Relaxed structures: Ti2SiN

In Ti2SiN, one Si atom in 8 was replaced by Sn or Bi. All runs used one cell of 32 atoms, in which the atoms and the lattice relaxed.

Ti2SiN (P63/mmc), relaxed in PBEsol:
{"group": "P6_3/mmc", "cell": {"a": 2.95, "c": 12.744}, "sites": [["N", "2a", 0, 0, 0], ["Si", "2c", "1/3", "2/3", 0.25], ["Ti", "4f", "1/3", "2/3", 0.5924]]}

Ti2SiN (P63/mmc), relaxed in r2SCAN+SOC:
{"group": "P6_3/mmc", "cell": {"a": 2.973, "c": 12.778}, "sites": [["N", "2a", 0, 0, 0], ["Si", "2d", "1/3", "2/3", 0.75], ["Ti", "4f", "1/3", "2/3", 0.0931]]}

Ti2SiN (P63/mmc), relaxed in HSE06:
{"group": "P6_3/mmc", "cell": {"a": 2.955, "c": 12.721}, "sites": [["N", "2a", 0, 0, 0], ["Si", "2d", "1/3", "2/3", 0.75], ["Ti", "4f", "1/3", "2/3", 0.0929]]}

Sn substituting for Si in Ti2SiN (P63/mmc), 1 in 8, relaxed in r2SCAN:
{"group": "P-6m2", "cell": {"a": 5.981, "c": 12.895}, "sites": [["N", "2h", "1/3", "2/3", 0.2551], ["N", "6n", 0.3353, 0.1677, 0.2527], ["Si", "1f", "2/3", "1/3", 0.5], ["Si", "3j", 0.016, 0.508, 0], ["Si", "3k", 0.1641, 0.3282, 0.5], ["Sn", "1a", 0, 0, 0], ["Ti", "2g", 0, 0, 0.3441], ["Ti", "2i", "2/3", "1/3", 0.1557], ["Ti", "6n", 0.1694, 0.3388, 0.1641], ["Ti", "6n", 0.5008, 0.0016, 0.3454]]}

Sn substituting for Si in Ti2SiN (P63/mmc), 1 in 8, relaxed in PBEsol:
{"group": "P-6m2", "cell": {"a": 5.936, "c": 12.859}, "sites": [["N", "2h", "1/3", "2/3", 0.255], ["N", "6n", 0.3351, 0.1676, 0.2525], ["Si", "1f", "2/3", "1/3", 0.5], ["Si", "3j", 0.013, 0.5065, 0], ["Si", "3k", 0.1648, 0.3297, 0.5], ["Sn", "1a", 0, 0, 0], ["Ti", "2g", 0, 0, 0.3434], ["Ti", "2i", "2/3", "1/3", 0.1572], ["Ti", "6n", 0.1694, 0.3387, 0.1644], ["Ti", "6n", 0.5007, 0.0014, 0.3445]]}

Sn substituting for Si in Ti2SiN (P63/mmc), 1 in 8, relaxed in r2SCAN+SOC:
{"group": "P-6m2", "cell": {"a": 5.98, "c": 12.898}, "sites": [["N", "2h", "1/3", "2/3", 0.2551], ["N", "6n", 0.3353, 0.1677, 0.2528], ["Si", "1f", "2/3", "1/3", 0.5], ["Si", "3j", 0.0162, 0.5081, 0], ["Si", "3k", 0.1641, 0.3283, 0.5], ["Sn", "1a", 0, 0, 0], ["Ti", "2g", 0, 0, 0.3441], ["Ti", "2i", "2/3", "1/3", 0.1558], ["Ti", "6n", 0.1694, 0.3388, 0.1641], ["Ti", "6n", 0.5008, 0.0016, 0.3454]]}

Sn substituting for Si in Ti2SiN (P63/mmc), 1 in 8, relaxed in HSE06:
{"group": "P-6m2", "cell": {"a": 5.945, "c": 12.842}, "sites": [["N", "2h", "1/3", "2/3", 0.255], ["N", "6n", 0.3353, 0.1677, 0.2529], ["Si", "1f", "2/3", "1/3", 0.5], ["Si", "3j", 0.014, 0.507, 0], ["Si", "3k", 0.1641, 0.3282, 0.5], ["Sn", "1a", 0, 0, 0], ["Ti", "2g", 0, 0, 0.3441], ["Ti", "2i", "2/3", "1/3", 0.1563], ["Ti", "6n", 0.1694, 0.3387, 0.1643], ["Ti", "6n", 0.5007, 0.0015, 0.3453]]}

Bi substituting for Si in Ti2SiN (P63/mmc), 1 in 8, relaxed in r2SCAN:
{"group": "P-6m2", "cell": {"a": 6.022, "c": 12.841}, "sites": [["Bi", "1a", 0, 0, 0], ["N", "2h", "1/3", "2/3", 0.2558], ["N", "6n", 0.3356, 0.1678, 0.2529], ["Si", "1f", "2/3", "1/3", 0.5], ["Si", "3j", 0.0206, 0.5103, 0], ["Si", "3k", 0.1636, 0.3272, 0.5], ["Ti", "2g", 0, 0, 0.3437], ["Ti", "2i", "2/3", "1/3", 0.1546], ["Ti", "6n", 0.1705, 0.3411, 0.1654], ["Ti", "6n", 0.5011, 0.0022, 0.3453]]}

Bi substituting for Si in Ti2SiN (P63/mmc), 1 in 8, relaxed in PBEsol:
{"group": "P-6m2", "cell": {"a": 5.973, "c": 12.814}, "sites": [["Bi", "1a", 0, 0, 0], ["N", "2h", "1/3", "2/3", 0.2559], ["N", "6n", 0.3355, 0.1678, 0.2529], ["Si", "1f", "2/3", "1/3", 0.5], ["Si", "3j", 0.016, 0.508, 0], ["Si", "3k", 0.1643, 0.3287, 0.5], ["Ti", "2g", 0, 0, 0.3432], ["Ti", "2i", "2/3", "1/3", 0.1565], ["Ti", "6n", 0.1703, 0.3406, 0.1657], ["Ti", "6n", 0.501, 0.002, 0.3446]]}

Bi substituting for Si in Ti2SiN (P63/mmc), 1 in 8, relaxed in r2SCAN+SOC:
{"group": "P-6m2", "cell": {"a": 6.026, "c": 12.829}, "sites": [["Bi", "1a", 0, 0, 0], ["N", "2h", "1/3", "2/3", 0.2556], ["N", "6n", 0.3357, 0.1679, 0.2527], ["Si", "1f", "2/3", "1/3", 0.5], ["Si", "3j", 0.0208, 0.5104, 0], ["Si", "3k", 0.1635, 0.3269, 0.5], ["Ti", "2g", 0, 0, 0.3435], ["Ti", "2i", "2/3", "1/3", 0.1546], ["Ti", "6n", 0.1705, 0.341, 0.1652], ["Ti", "6n", 0.5011, 0.0021, 0.3452]]}

Bi substituting for Si in Ti2SiN (P63/mmc), 1 in 8, relaxed in HSE06:
{"group": "P-6m2", "cell": {"a": 5.983, "c": 12.791}, "sites": [["Bi", "1a", 0, 0, 0], ["N", "2h", "1/3", "2/3", 0.2556], ["N", "6n", 0.3356, 0.1678, 0.253], ["Si", "1f", "2/3", "1/3", 0.5], ["Si", "3j", 0.018, 0.509, 0], ["Si", "3k", 0.1635, 0.3271, 0.5], ["Ti", "2g", 0, 0, 0.3435], ["Ti", "2i", "2/3", "1/3", 0.1552], ["Ti", "6n", 0.1704, 0.3408, 0.1653], ["Ti", "6n", 0.501, 0.0019, 0.345]]}
